Relaxed structures: Im-3m Na(110) on P63/mmc WS2(0001)

8 cells of Na(110) on 11 of WS2(0001), with [001] along [5-4-10]; the film is strained by +1.5% and −4.9% in the plane and +0.9% along its normal. The learned potential PET-MAD placed the film on the substrate, for up to three pairs of terminations. DFT then relaxed up to 6 Å on each side of the interface, with the rest of the substrate held and the rest of the film rigid, and the same atoms of each slab alone.

The strained slab of Im-3m Na(110) alone (Na32), relaxed in r2SCAN+rVV10:
32
Lattice="-1.5837 8.2292 0 -11.0859 -2.7431 0 0 0 22.4" pbc="T T F"
Na -8.562 -0.198 6.805
Na -11.729 1.174 6.805
Na -3.019 1.174 6.805
Na -6.186 2.545 6.805
Na -9.354 3.917 6.805
Na -12.521 5.288 6.805
Na -3.811 5.288 6.805
Na -6.978 6.66 6.805
Na -11.338 -0.886 9.722
Na -5.795 0.486 9.722
Na -8.962 1.857 9.722
Na -12.13 3.229 9.722
Na -3.419 3.229 9.722
Na -6.587 4.6 9.722
Na -9.754 5.972 9.722
Na -4.211 7.343 9.722
Na -8.564 -0.201 12.676
Na -11.732 1.17 12.676
Na -3.021 1.17 12.676
Na -6.189 2.542 12.676
Na -9.356 3.913 12.676
Na -12.524 5.285 12.676
Na -3.813 5.285 12.676
Na -6.981 6.656 12.676
Na -11.332 -0.885 15.595
Na -5.789 0.487 15.595
Na -8.956 1.858 15.595
Na -12.123 3.23 15.595
Na -3.413 3.23 15.595
Na -6.581 4.601 15.595
Na -9.748 5.973 15.595
Na -4.205 7.345 15.595
